Relaxed point defects in MgTa2O6 (P42/mnm)

Each is one defect in a periodic cell, named by the atoms that it adds and removes. Nearby atoms may have rearranged, and its site needn't be the most stable one. Unless it was free, the lattice is the bulk crystal's, which may come from another functional.

Bi in place of one Mg atom (BiMg9O60Ta20, charge +3), loosely relaxed in HSE06:
90
Lattice="0 4.7241 9.1912 9.4482 -4.7241 0 4.7241 9.4482 0" pbc="T T T"
O 3.26 -1.456 0.003
Bi 0.001 0 0.001
O 3.224 3.234 0.003
Mg 4.721 4.737 0.035
Mg 9.473 4.679 0
O 6.21 6.208 0.005
Ta 6.999 -2.317 1.523
Ta 7.066 2.39 1.534
Ta 7.171 7.027 1.543
O 5.657 -0.948 1.6
O 10.407 -0.942 1.594
O 3.764 0.97 1.614
O 8.497 0.953 1.588
Ta 11.775 2.302 1.599
Ta 2.421 2.403 1.608
O 10.414 3.748 1.612
O 5.672 3.774 1.623
O 3.762 5.667 1.632
O 8.519 5.667 1.6
O 13.222 5.673 1.592
O 5.683 8.502 1.594
O 8.041 -1.431 2.967
Ta 9.4 -0.028 2.952
O 1.388 1.401 2.951
O 6.132 1.396 2.962
O 10.846 1.398 3.004
O 3.316 3.326 3.009
O 8.047 3.315 2.967
O 10.87 6.109 2.957
O 6.137 6.154 2.98
O 3.337 8.055 2.953
O 8.036 8.057 2.968
Ta 4.703 0.033 3.064
Ta 9.481 4.679 3.061
Ta 4.766 4.758 3.068
Ta 4.728 9.443 3.208
O 3.835 0.892 4.602
O 8.537 0.892 4.568
Mg 2.376 2.362 4.617
Mg 7.058 2.368 4.582
O 0.896 3.819 4.567
O 5.607 3.847 4.603
O 10.345 3.811 4.593
O 3.832 5.637 4.594
O 8.569 5.601 4.584
O 13.284 5.626 4.618
Mg 2.364 7.086 4.594
Mg 7.12 7.079 4.606
Mg 11.803 7.084 4.569
O 5.641 8.556 4.62
O 10.342 8.555 4.585
Ta 9.454 -0.001 5.974
Ta 9.408 4.69 6.121
Ta 4.7 4.77 6.128
Ta 9.471 9.412 6.119
O 6.14 1.39 6.219
O 10.84 1.392 6.235
O 3.306 3.34 6.231
O 8.038 3.295 6.208
O 6.131 6.132 6.22
O 10.861 6.121 6.178
O 12.791 8.044 6.236
O 3.331 8.051 6.183
O 8.045 8.052 6.225
Ta 4.773 9.481 6.237
O 6.135 10.88 6.221
O 8.494 0.945 7.592
Ta 7.004 2.417 7.642
O 0.953 3.777 7.596
O 5.657 3.78 7.588
O 10.413 3.78 7.555
O 3.763 5.7 7.576
O 8.505 5.675 7.564
Ta 11.753 7.046 7.579
Ta 2.402 7.147 7.587
O 5.68 8.494 7.597
O 10.413 8.478 7.574
O 3.769 10.39 7.596
O 8.52 10.396 7.587
Ta 7.108 7.061 7.657
Ta 7.181 11.766 7.664
O 7.966 3.239 9.182
Mg 9.455 4.711 9.152
Mg 4.704 4.769 9.187
O 1.46 6.2 9.189
O 6.198 6.196 9.189
O 10.952 6.213 9.184
O 7.978 7.976 9.189
O 12.716 7.972 9.188
O 10.917 10.904 9.184

Bi in place of one Mg atom (BiMg9O60Ta20, charge +2, atomic moments summing to 0.9 μB), loosely relaxed in HSE06:
90
Lattice="0 4.7241 9.1912 9.4482 -4.7241 0 4.7241 9.4482 0" pbc="T T T"
O 3.248 -1.443 0.003
O 3.258 3.267 0.001
Mg 4.727 4.745 0.032
O 6.198 6.225 0.004
Ta 7.01 -2.327 1.529
Ta 7.073 2.382 1.532
Ta 7.161 7.04 1.547
O 5.66 -0.945 1.595
O 10.408 -0.944 1.595
O 3.77 0.972 1.62
O 8.491 0.952 1.581
Ta 11.766 2.295 1.589
Ta 2.423 2.414 1.596
O 10.408 3.748 1.616
O 5.679 3.775 1.62
O 3.766 5.672 1.638
O 8.516 5.662 1.594
O 13.193 5.704 1.698
O 5.715 8.472 1.701
O 1.399 1.408 2.949
O 8.017 -1.409 2.973
Ta 9.399 -0.026 2.965
O 6.134 1.399 2.965
O 10.838 1.394 3.007
O 3.329 3.332 3.013
O 8.042 3.315 2.967
O 6.161 6.129 2.987
O 10.841 6.128 2.969
O 3.325 8.049 2.954
O 8.069 8.033 2.978
Ta 4.71 0.026 3.062
Ta 9.473 4.688 3.057
Ta 4.768 4.753 3.067
Ta 4.724 9.445 3.186
O 0.885 3.819 4.546
O 3.827 0.884 4.596
O 8.54 0.892 4.551
Mg 2.369 2.365 4.607
Mg 7.064 2.363 4.581
O 5.616 3.846 4.603
O 10.337 3.812 4.592
O 3.84 5.636 4.596
O 8.561 5.601 4.584
O 13.292 5.628 4.64
Mg 2.364 7.086 4.594
Mg 7.112 7.084 4.606
Mg 11.808 7.083 4.579
O 5.637 8.555 4.636
O 10.349 8.564 4.591
Ta 9.454 0 6.001
Ta 9.407 4.695 6.121
Ta 4.707 4.76 6.131
Ta 9.465 9.42 6.123
O 6.107 1.415 6.209
O 10.852 1.398 6.233
O 3.335 3.32 6.218
O 8.015 3.319 6.201
O 6.135 6.132 6.22
O 10.848 6.116 6.174
O 8.043 8.049 6.222
O 12.778 8.039 6.238
O 3.338 8.053 6.18
Ta 4.776 9.477 6.222
O 6.159 10.858 6.214
O 8.462 0.975 7.485
O 0.983 3.744 7.49
O 10.41 3.776 7.549
Ta 7.015 2.405 7.64
O 5.661 3.785 7.594
O 3.769 5.7 7.571
O 8.498 5.673 7.567
Ta 11.752 7.034 7.591
Ta 2.411 7.153 7.598
O 5.686 8.495 7.605
O 10.407 8.476 7.568
O 3.768 10.392 7.593
O 8.516 10.393 7.592
Ta 7.102 7.067 7.658
Ta 7.169 11.776 7.657
O 7.979 3.222 9.183
Bi 0.002 4.724 9.189
Mg 9.449 4.703 9.155
Mg 4.704 4.769 9.189
O 6.195 6.197 9.189
O 10.919 6.181 9.186
O 1.518 6.253 9.19
O 12.659 7.919 9.188
O 7.982 7.974 9.189
Mg 9.473 9.403 9.189
O 10.929 10.891 9.184

Bi in place of one Mg atom (BiMg9O60Ta20, charge +1), loosely relaxed in HSE06:
90
Lattice="0 4.7241 9.1912 9.4482 -4.7241 0 4.7241 9.4482 0" pbc="T T T"
O 3.237 -1.427 0.003
O 7.991 3.25 -0.001
Mg 4.742 4.759 0.027
O 6.196 6.251 0.002
Ta 7.087 2.375 1.538
Ta 7.021 -2.327 1.551
O 5.668 -0.938 1.586
O 10.411 -0.945 1.591
O 3.785 0.981 1.624
O 8.489 0.953 1.57
Ta 11.768 2.302 1.575
Ta 2.427 2.431 1.577
O 5.692 3.783 1.617
O 10.41 3.757 1.62
O 3.778 5.686 1.642
O 8.517 5.665 1.586
Ta 7.159 7.051 1.56
O 13.173 5.73 1.795
O 5.737 8.453 1.789
O 1.416 1.416 2.944
O 8.002 -1.381 2.978
Ta 9.408 -0.016 2.986
O 6.142 1.404 2.969
O 10.836 1.395 3.003
O 3.345 3.343 3.014
O 8.046 3.321 2.967
O 6.183 6.114 2.995
O 10.817 6.151 2.983
O 3.319 8.048 2.963
O 8.102 8.023 2.985
Ta 4.717 0.027 3.058
Ta 4.777 4.75 3.064
Ta 9.47 4.702 3.061
Ta 4.731 9.449 3.17
O 8.549 0.901 4.531
O 0.882 3.818 4.522
O 3.826 0.881 4.589
Mg 2.369 2.368 4.595
Mg 7.078 2.364 4.582
O 10.334 3.818 4.59
O 5.631 3.85 4.601
O 3.852 5.64 4.597
O 8.557 5.608 4.585
Mg 2.369 7.09 4.593
Mg 7.111 7.094 4.605
Mg 11.82 7.09 4.592
O 10.361 8.577 4.598
O 13.305 5.64 4.664
O 5.642 8.558 4.656
Ta 9.458 0.002 6.02
Ta 9.407 4.708 6.125
Ta 4.721 4.759 6.128
Ta 9.468 9.43 6.126
O 6.082 1.438 6.201
O 10.87 1.407 6.226
O 3.369 3.311 6.205
O 8.002 3.347 6.192
O 6.144 6.136 6.218
O 10.843 6.115 6.173
O 12.774 8.038 6.239
O 3.351 8.065 6.184
O 8.047 8.054 6.22
Ta 4.779 9.482 6.2
O 6.185 10.843 6.208
O 8.445 1.007 7.389
O 1.011 3.728 7.401
O 10.409 3.772 7.544
Ta 7.024 2.404 7.627
O 5.67 3.794 7.603
O 3.783 5.703 7.566
O 8.495 5.676 7.57
Ta 11.757 7.028 7.61
Ta 2.421 7.157 7.609
O 5.698 8.505 7.614
O 10.408 8.481 7.563
O 3.777 10.404 7.596
O 8.52 10.397 7.601
Ta 7.17 11.79 7.638
Ta 7.098 7.085 7.653
Bi 9.454 0.014 9.188
O 7.996 3.202 9.185
Mg 9.445 4.697 9.16
Mg 4.706 4.775 9.189
O 6.196 6.209 9.188
O 10.891 6.153 9.189
O 1.58 6.29 9.19
O 12.615 7.888 9.189
O 3.295 8.031 9.188
Mg 9.48 9.41 9.189
O 10.951 10.885 9.184

Ga in place of one Mg atom (GaMg19O120Ta40, charge +1), relaxed in r2SCAN:
180
Lattice="4.7241 9.4482 -9.1912 4.7241 9.4482 9.1912 9.4482 -4.7241 -9.1912" pbc="T T T"
O 13.243 5.651 -16.855
O 12.771 3.321 -15.398
Mg 11.812 2.359 -13.782
O 13.274 5.62 -13.801
Mg 11.806 7.087 -13.79
O 15.072 8.551 -13.785
O 10.858 1.405 -12.176
O 12.768 3.315 -12.181
Ta 9.452 4.718 -12.248
Ta 14.171 4.725 -12.225
O 10.858 6.131 -12.178
O 12.765 8.039 -12.179
Ta 14.168 9.443 -12.245
O 10.402 -0.955 -10.799
O 10.405 3.771 -10.801
O 8.492 5.682 -10.801
O 13.217 5.677 -10.804
O 10.399 8.493 -10.802
O 15.129 8.499 -10.8
O 13.222 10.405 -10.8
Ta 11.811 2.36 -10.732
Ta 7.095 7.079 -10.731
Ta 11.803 7.09 -10.733
Ta 16.531 11.808 -10.749
Ga 9.447 -4.723 -9.192
Mg 9.446 0.001 -9.192
O 10.912 1.465 -9.192
O 7.985 3.256 -9.192
O 12.713 3.257 -9.192
Mg 9.448 4.721 -9.192
O 6.19 6.184 -9.192
O 10.913 6.187 -9.192
O 7.989 7.982 -9.192
O 12.708 7.983 -9.192
Mg 9.447 9.45 -9.192
Mg 14.177 9.454 -9.192
O 10.915 10.91 -9.192
O 15.659 10.935 -9.192
O 17.473 12.748 -9.192
Ta 11.812 2.36 -7.652
Ta 7.093 7.077 -7.653
Ta 11.804 7.091 -7.65
O 5.651 8.521 -7.664
O 10.403 -0.956 -7.585
O 8.492 0.95 -7.579
Ta 7.086 2.361 -7.648
O 5.681 3.773 -7.579
O 10.405 3.771 -7.583
O 8.492 5.682 -7.583
O 13.217 5.677 -7.579
O 10.399 8.493 -7.582
O 15.129 8.499 -7.584
O 8.492 10.403 -7.584
O 13.222 10.405 -7.583
Ta 11.811 11.81 -7.648
Ta 16.536 11.808 -7.635
O 15.129 13.217 -7.584
O 8.056 -1.432 -6.21
O 6.131 1.405 -6.205
O 10.858 1.405 -6.208
O 8.042 3.318 -6.205
O 12.768 3.315 -6.202
O 10.858 6.131 -6.206
O 6.117 6.154 -6.211
O 12.765 8.039 -6.204
O 8.018 8.057 -6.212
O 6.125 10.85 -6.208
O 10.854 10.854 -6.206
O 15.586 10.862 -6.206
O 8.035 12.758 -6.205
O 12.766 12.765 -6.205
O 15.602 15.563 -6.212
Ta 9.451 0 -6.14
Ta 4.722 4.722 -6.14
Ta 9.453 4.718 -6.137
Ta 4.726 9.447 -6.113
Ta 14.169 9.445 -6.139
Ta 9.447 9.452 -6.138
Ta 14.174 14.167 -6.139
O 5.615 -0.902 -4.594
O 3.824 0.9 -4.599
O 8.549 0.894 -4.598
Mg 7.086 2.361 -4.597
Mg 11.812 2.359 -4.602
O 5.623 3.829 -4.598
O 10.349 3.823 -4.6
O 3.825 5.621 -4.594
O 8.558 5.626 -4.594
O 13.275 5.621 -4.582
Mg 7.091 7.084 -4.598
Mg 11.807 7.088 -4.594
O 10.339 8.545 -4.599
O 5.622 8.55 -4.61
O 15.072 8.551 -4.599
O 8.548 10.348 -4.593
O 13.274 10.343 -4.595
Mg 7.086 11.812 -4.591
Mg 11.81 11.81 -4.595
O 10.347 13.277 -4.595
O 15.073 13.271 -4.593
O 13.282 15.074 -4.598
Ta 4.723 0.005 -3.054
Ta 4.729 4.728 -3.054
Ta 9.449 4.719 -3.054
Ta 14.174 9.449 -3.053
Ta 9.446 9.453 -3.055
Ta 9.447 14.173 -3.052
O 3.295 -1.392 -2.981
O 6.131 1.407 -2.988
O 10.861 1.414 -2.988
O 3.311 3.31 -2.987
O 8.042 3.317 -2.987
O 12.772 3.322 -2.985
O 6.132 6.132 -2.989
O 10.879 6.114 -2.981
O 8.039 8.04 -2.986
O 12.78 8.017 -2.981
O 6.129 10.856 -2.99
O 10.855 10.854 -2.988
O 8.04 12.766 -2.985
O 12.765 12.766 -2.987
O 10.841 15.603 -2.982
O 3.767 0.955 -1.609
Ta 2.362 2.364 -1.559
O 5.675 3.767 -1.61
O 10.405 3.769 -1.609
O 3.768 5.672 -1.608
O 8.498 5.679 -1.611
O 5.679 8.494 -1.614
O 10.405 8.489 -1.61
O 8.492 10.4 -1.609
O 13.216 10.398 -1.613
O 10.405 13.221 -1.613
O 8.493 15.127 -1.607
Ta 7.086 2.361 -1.543
O 13.245 5.651 -1.528
Ta 7.093 7.082 -1.541
Ta 11.804 7.092 -1.54
Ta 7.086 11.811 -1.542
Ta 11.81 11.81 -1.544
O 1.423 1.424 -0.001
O 3.238 3.237 -0.001
O 7.982 3.261 -0.001
Mg 4.72 4.718 -0.001
Mg 9.45 4.722 -0.001
O 6.188 6.188 -0.001
O 10.908 6.19 0
O 7.984 7.985 -0.001
O 12.707 7.987 0
Mg 4.724 9.448 -0.001
Mg 9.449 9.45 -0.001
O 6.184 10.914 -0.001
O 10.911 10.915 -0.001
O 7.985 12.706 -0.001
Mg 9.45 14.171 -0.001
Ta 7.093 7.082 1.541
Ta 11.805 7.093 1.538
Ta 7.085 11.811 1.539
Ta 2.364 2.364 1.556
O 5.675 3.767 1.608
O 3.768 5.672 1.607
O 8.498 5.678 1.61
O 5.679 8.494 1.612
O 10.405 8.49 1.608
O 8.492 10.401 1.608
O 8.494 15.127 1.606
O 6.132 6.132 2.987
O 8.039 8.04 2.986
Ta 4.724 9.448 3.033
O 6.129 10.856 2.988
O 8.039 12.766 2.984
Ta 4.729 4.727 3.053
Ta 9.446 9.452 3.054
O 3.825 5.621 4.592
Mg 7.091 7.083 4.597
O 5.623 8.55 4.609
Mg 7.085 11.812 4.589
Ta 4.726 9.446 6.112
O 6.125 10.85 6.206
O 5.653 8.521 7.663

Ga in place of one Mg atom (GaMg9O60Ta20, charge +1), loosely relaxed in HSE06:
90
Lattice="0 4.7241 9.1912 9.4482 -4.7241 0 4.7241 9.4482 0" pbc="T T T"
O 1.43 1.434 -0.001
O 3.231 3.229 0
Mg 4.721 4.72 0.004
Ta 7.085 -2.357 1.532
Ta 7.082 2.369 1.545
O 13.247 5.654 1.53
Ta 7.095 7.074 1.536
O 5.654 8.518 1.532
O 5.684 -0.965 1.621
O 10.408 -0.952 1.616
O 3.766 0.956 1.612
O 8.499 0.954 1.621
Ta 2.368 2.358 1.556
Ta 11.815 2.362 1.555
O 5.679 3.767 1.619
O 10.407 3.766 1.609
O 3.764 5.678 1.615
O 8.493 5.689 1.62
O 8.063 -1.427 2.974
Ta 4.722 0.002 3.048
Ta 9.447 -0.001 3.031
O 1.397 1.401 2.972
O 6.133 1.4 2.972
O 10.859 1.409 2.975
O 3.309 3.315 2.974
O 8.048 3.318 2.974
Ta 9.46 4.715 3.05
O 6.114 6.147 2.97
O 10.879 6.111 2.962
O 3.327 8.051 2.97
O 8.019 8.061 2.968
Ta 4.725 4.727 3.054
Ta 4.732 9.443 3.077
O 3.842 0.895 4.596
O 8.559 0.886 4.608
Mg 2.37 2.364 4.6
Mg 7.084 2.363 4.594
O 0.897 3.837 4.61
O 5.611 3.832 4.594
O 10.341 3.831 4.592
O 3.835 5.616 4.596
O 8.566 5.615 4.593
O 13.281 5.61 4.577
Mg 2.363 7.085 4.593
Mg 7.093 7.082 4.594
Mg 11.808 7.084 4.584
O 5.619 8.561 4.579
O 10.334 8.553 4.59
Ta 9.455 -0.005 6.111
Ta 4.725 4.733 6.14
Ta 9.445 4.72 6.136
Ta 9.451 9.442 6.132
O 6.157 1.386 6.22
O 10.85 1.397 6.216
O 3.298 3.336 6.224
O 8.061 3.3 6.219
O 6.129 6.129 6.212
O 10.868 6.132 6.212
O 3.318 8.039 6.212
O 8.044 8.048 6.215
O 12.78 8.045 6.216
Ta 4.726 9.458 6.157
O 6.113 10.875 6.214
Ta 7.081 2.365 7.65
O 5.683 3.757 7.568
O 10.413 3.771 7.572
O 3.769 5.682 7.578
O 8.498 5.683 7.567
Ta 2.363 7.089 7.629
Ta 7.092 7.083 7.647
Ta 11.801 7.093 7.628
O 5.677 8.493 7.564
O 10.41 8.493 7.576
O 3.768 10.4 7.572
O 8.493 10.413 7.567
O 8.522 0.93 7.656
O 0.93 3.794 7.657
Ta 7.1 11.808 7.652
O 3.257 3.251 9.19
O 7.976 3.26 9.188
Ga 0.001 4.726 9.189
Mg 4.729 4.723 9.189
Mg 9.456 4.728 9.183
O 6.203 6.194 9.19
O 10.945 6.219 9.187
O 7.973 7.98 9.188
O 12.746 8.015 9.189
Mg 9.447 9.449 9.189
O 6.201 10.911 9.19
O 10.919 10.92 9.189

Ga in place of one Mg atom (GaMg9O60Ta20, atomic moments summing to 0.8 μB), loosely relaxed in HSE06:
90
Lattice="0 4.7241 9.1912 9.4482 -4.7241 0 4.7241 9.4482 0" pbc="T T T"
Ga 0.005 0.003 0.001
Mg 4.74 -0.015 0.001
O 6.204 1.461 0.008
O 10.934 1.495 0.007
O 3.234 3.23 0.004
O 7.978 3.253 0.004
O 12.739 3.287 0.002
Ta 7.119 -2.392 1.534
Ta 7.082 2.37 1.538
Ta 11.817 2.38 1.547
O 13.252 5.652 1.48
Ta 7.062 7.119 1.538
O 5.653 8.523 1.48
O 5.693 -0.969 1.628
O 10.407 -0.956 1.613
O 3.767 0.95 1.61
O 8.502 0.955 1.627
Ta 2.359 2.335 1.553
O 5.677 3.765 1.617
O 10.405 3.77 1.612
O 3.763 5.682 1.613
O 8.485 5.692 1.623
O 8.067 -1.424 2.969
Ta 4.736 -0.006 3.048
Ta 9.456 -0.005 3.026
O 1.403 1.403 2.987
O 6.136 1.401 2.975
O 10.859 1.408 2.973
O 3.31 3.314 2.965
O 8.045 3.316 2.977
Ta 4.719 4.73 3.044
Ta 9.442 4.729 3.043
O 6.112 6.143 2.96
O 10.877 6.114 2.957
O 3.321 8.049 2.986
O 8.023 8.058 2.964
Ta 4.722 9.445 3.119
O 3.852 0.886 4.596
O 8.562 0.885 4.605
Mg 2.389 2.357 4.6
Mg 7.084 2.364 4.593
Mg 11.794 2.367 4.592
O 0.905 3.837 4.61
O 5.609 3.834 4.59
O 10.33 3.839 4.592
O 3.828 5.614 4.593
O 8.558 5.622 4.592
O 13.211 5.678 4.627
Mg 7.109 7.065 4.594
Mg 11.79 7.103 4.587
O 5.682 8.491 4.629
O 10.341 8.545 4.589
Ta 4.735 9.458 6.039
Ta 9.453 -0.003 6.111
Ta 4.722 4.73 6.136
Ta 9.434 4.734 6.148
O 6.161 1.389 6.214
O 10.852 1.4 6.224
O 3.3 3.332 6.224
O 8.058 3.298 6.214
O 6.13 6.116 6.218
O 10.855 6.139 6.216
O 3.319 8.04 6.204
O 8.051 8.04 6.221
O 12.777 8.057 6.224
Ta 9.469 9.423 6.151
O 6.12 10.872 6.207
O 8.526 0.935 7.649
Ta 7.083 2.363 7.65
O 0.933 3.789 7.648
O 5.68 3.753 7.564
O 10.414 3.776 7.572
O 3.774 5.682 7.577
O 8.487 5.68 7.562
Ta 11.848 7.039 7.634
Ta 2.379 7.105 7.63
Ta 7.046 7.124 7.647
O 5.674 8.49 7.591
O 10.418 8.493 7.572
O 3.769 10.398 7.596
O 8.496 10.408 7.564
Ta 7.092 11.794 7.656
O 3.263 3.247 9.181
O 7.973 3.266 9.182
Mg 9.444 4.739 9.178
O 1.44 6.165 9.182
Mg 4.721 9.444 9.166
Mg 9.449 9.448 9.19
O 6.206 10.907 9.185
O 10.917 10.923 9.185

Se in place of one Ta atom (Mg10O60SeTa19, charge +1), loosely relaxed in r2SCAN:
90
Lattice="0 4.7241 9.1912 9.4482 -4.7241 0 4.7241 9.4482 0" pbc="T T T"
O 8.023 -1.499 0.021
O 3.216 -1.445 0.029
Mg 4.718 -0.005 0.003
Mg 9.47 -0.007 0.006
O 10.944 1.483 0.014
O 3.25 3.238 0.027
Mg 4.716 4.723 0.004
Mg 9.447 4.734 0.003
O 6.149 6.217 0.022
O 10.955 6.164 0.028
Mg 4.725 9.449 0.024
Ta 2.346 2.336 1.527
Ta 7.086 2.363 1.537
Ta 11.839 2.389 1.519
Ta 7.098 -2.347 1.577
O 5.695 -0.973 1.611
O 10.417 -0.953 1.623
O 3.76 0.939 1.618
O 8.516 0.97 1.603
O 5.66 3.756 1.607
O 10.416 3.782 1.609
O 3.764 5.676 1.62
O 8.478 5.695 1.613
Ta 7.074 7.068 1.583
O 13.291 5.608 1.717
O 5.608 8.561 1.718
O 8.063 -1.389 2.984
O 1.308 1.306 2.984
O 6.138 1.396 2.977
O 10.901 1.454 2.987
O 3.278 3.269 3
O 8.038 3.324 2.979
O 6.111 6.112 2.989
O 10.861 6.131 2.986
O 8.036 8.038 2.989
O 3.42 8.139 2.982
Se 4.727 9.449 3.04
Ta 4.728 0 3.06
Ta 9.479 0.036 3.053
Ta 4.694 4.688 3.058
Ta 9.45 4.718 3.057
O 13.328 5.569 4.425
O 5.57 8.601 4.427
O 3.821 0.903 4.59
O 8.564 0.911 4.594
Mg 2.32 2.335 4.609
Mg 7.089 2.359 4.6
O 0.906 3.837 4.591
O 5.612 3.808 4.596
O 10.355 3.823 4.588
O 3.824 5.608 4.598
O 8.558 5.618 4.598
Mg 2.412 7.118 4.593
Mg 7.072 7.085 4.58
Mg 11.826 7.083 4.57
O 10.339 8.553 4.603
Ta 9.455 0.005 6.137
Ta 4.725 4.708 6.141
Ta 9.46 4.708 6.13
Ta 9.429 9.467 6.132
O 6.132 1.402 6.218
O 10.863 1.416 6.197
O 3.311 3.312 6.218
O 8.05 3.316 6.22
O 6.13 6.134 6.19
O 10.877 6.124 6.183
O 3.325 8.042 6.198
O 12.774 8.027 6.181
O 8.018 8.054 6.189
Ta 4.729 9.45 6.15
O 6.123 10.854 6.207
O 5.673 8.489 7.526
O 3.761 10.394 7.523
O 8.497 0.943 7.583
O 0.95 3.775 7.584
O 5.684 3.762 7.596
O 10.422 3.779 7.585
O 3.775 5.677 7.583
O 8.516 5.684 7.586
Ta 2.361 7.071 7.634
Ta 7.112 7.057 7.639
Ta 11.789 7.118 7.619
O 10.388 8.487 7.579
O 8.486 10.409 7.597
Ta 7.092 2.353 7.664
Ta 7.08 11.823 7.667
O 1.452 6.179 9.178
O 6.19 6.187 9.18
O 7.97 7.995 9.18
O 12.73 7.988 9.163

Se in place of one Ta atom (Mg10O60SeTa19, charge -1), loosely relaxed in r2SCAN:
90
Lattice="0 4.7241 9.1912 9.4482 -4.7241 0 4.7241 9.4482 0" pbc="T T T"
O 8.001 -1.485 0.014
O 3.247 -1.443 0.022
Mg 4.732 -0.004 0.004
Mg 9.439 0.001 0
O 6.206 1.454 0.02
O 8.002 3.259 0.019
Mg 9.461 4.725 0.009
O 6.195 6.206 0.013
O 10.923 6.191 0.008
Ta 11.774 2.326 1.462
Ta 7.097 2.363 1.533
O 13.231 5.579 1.545
Ta 7.071 -2.345 1.557
O 5.691 -0.966 1.628
O 10.421 -0.916 1.584
O 3.815 0.964 1.589
O 8.505 0.955 1.62
Ta 2.316 2.306 1.57
O 5.701 3.785 1.611
O 10.399 3.77 1.606
O 3.769 5.688 1.597
O 8.501 5.691 1.619
Ta 7.118 7.062 1.561
O 5.575 8.511 1.556
Se 4.607 9.324 2.81
O 3.333 8.06 2.925
O 8.075 -1.432 2.972
Ta 9.488 -0.002 3.043
O 6.145 1.413 2.994
O 10.882 1.431 2.993
O 1.494 1.481 2.988
O 3.342 3.339 2.982
O 8.048 3.318 2.997
Ta 4.711 4.713 3.042
O 10.881 6.117 2.98
O 6.129 6.159 2.98
O 8.019 8.071 2.98
Ta 4.707 0.046 3.074
Ta 9.47 4.692 3.087
O 3.852 0.906 4.604
O 8.563 0.899 4.577
Mg 2.374 2.357 4.594
Mg 7.093 2.368 4.597
O 0.919 3.843 4.591
O 5.629 3.84 4.592
O 10.352 3.836 4.599
O 3.843 5.636 4.6
O 8.559 5.629 4.59
Mg 2.395 7.121 4.594
Mg 7.092 7.083 4.605
Mg 11.814 7.101 4.592
O 10.347 8.551 4.591
O 13.195 5.677 4.745
O 5.668 8.465 4.734
Ta 4.743 9.466 5.972
Ta 9.495 0.055 6.125
Ta 4.726 4.733 6.139
O 6.147 1.415 6.2
O 10.87 1.428 6.185
O 3.33 3.318 6.209
O 8.034 3.323 6.202
Ta 9.421 4.767 6.188
O 6.157 6.109 6.23
O 10.832 6.162 6.206
O 3.319 8.04 6.21
O 8.064 8.031 6.22
O 12.766 8.077 6.2
Ta 9.488 9.413 6.18
O 6.162 10.873 6.221
O 8.503 0.97 7.568
Ta 7.085 2.368 7.646
O 0.965 3.782 7.566
O 5.679 3.765 7.595
O 10.395 3.776 7.581
O 3.778 5.673 7.584
O 8.49 5.669 7.6
Ta 11.908 7.049 7.599
O 5.693 8.498 7.645
O 10.415 8.511 7.595
O 3.778 10.416 7.638
O 8.513 10.41 7.595
Ta 7.088 11.803 7.649
Ta 2.423 7.15 7.665
Ta 7.025 7.158 7.655
Mg 9.456 0.008 9.129
O 1.473 6.196 9.186
O 10.893 6.192 9.173
O 3.283 7.999 9.161
O 12.698 7.989 9.18
Mg 4.73 9.454 9.168

Se in place of one Ta atom (Mg10O60SeTa19, charge +1), loosely relaxed in HSE06:
90
Lattice="0 4.7241 9.1912 9.4482 -4.7241 0 4.7241 9.4482 0" pbc="T T T"
O 3.207 -1.45 0.028
O 8.017 -1.505 0.022
Mg 4.718 -0.005 0.004
Mg 9.472 -0.008 0.007
O 10.953 1.49 0.017
O 3.24 3.229 0.032
Mg 4.715 4.721 0.004
Mg 9.447 4.734 0.004
O 6.152 6.223 0.023
O 10.963 6.171 0.028
Mg 4.725 9.449 0.026
Ta 2.338 2.332 1.531
Ta 7.088 2.363 1.536
Ta 11.844 2.394 1.522
Ta 7.099 -2.347 1.579
O 5.697 -0.977 1.62
O 10.418 -0.958 1.635
O 3.752 0.941 1.629
O 8.515 0.972 1.613
O 5.663 3.752 1.617
O 10.42 3.781 1.618
O 3.761 5.68 1.632
O 8.473 5.7 1.621
Ta 7.071 7.069 1.583
O 13.291 5.607 1.73
O 5.605 8.564 1.732
O 8.063 -1.387 2.976
O 1.297 1.299 2.979
O 6.136 1.392 2.967
O 10.895 1.452 2.978
O 3.28 3.271 2.991
O 8.043 3.326 2.968
O 6.111 6.107 2.98
O 10.857 6.131 2.976
O 8.04 8.037 2.98
O 3.425 8.147 2.975
Se 4.724 9.45 3.033
Ta 4.727 -0.002 3.058
Ta 9.479 0.034 3.053
Ta 4.694 4.688 3.056
Ta 9.45 4.72 3.055
O 13.339 5.556 4.414
O 5.558 8.615 4.413
O 3.828 0.893 4.591
O 8.571 0.904 4.594
Mg 2.319 2.334 4.609
Mg 7.09 2.359 4.599
O 0.9 3.846 4.592
O 5.606 3.814 4.596
O 10.345 3.83 4.587
O 3.834 5.599 4.599
O 8.562 5.612 4.596
Mg 2.413 7.118 4.592
Mg 7.069 7.088 4.58
Mg 11.828 7.081 4.57
O 10.335 8.564 4.603
Ta 9.455 0.004 6.139
Ta 4.727 4.709 6.144
Ta 9.46 4.709 6.13
Ta 4.731 9.45 6.149
Ta 9.429 9.468 6.134
O 6.128 1.402 6.228
O 10.864 1.41 6.207
O 3.314 3.315 6.231
O 8.051 3.321 6.23
O 6.127 6.132 6.2
O 10.876 6.122 6.193
O 3.331 8.042 6.205
O 12.779 8.027 6.19
O 8.023 8.057 6.198
O 6.122 10.853 6.215
O 5.674 8.488 7.513
O 3.761 10.395 7.51
O 8.494 0.947 7.57
O 0.952 3.772 7.575
O 5.687 3.759 7.589
O 10.426 3.777 7.573
O 3.774 5.68 7.576
O 8.513 5.688 7.576
Ta 2.363 7.072 7.632
Ta 7.111 7.057 7.637
Ta 11.79 7.118 7.619
O 10.395 8.486 7.57
O 8.485 10.412 7.588
Ta 7.093 2.352 7.667
Ta 7.079 11.822 7.671
O 1.458 6.187 9.175
O 6.2 6.193 9.18
O 7.961 7.989 9.178
O 12.726 7.979 9.162
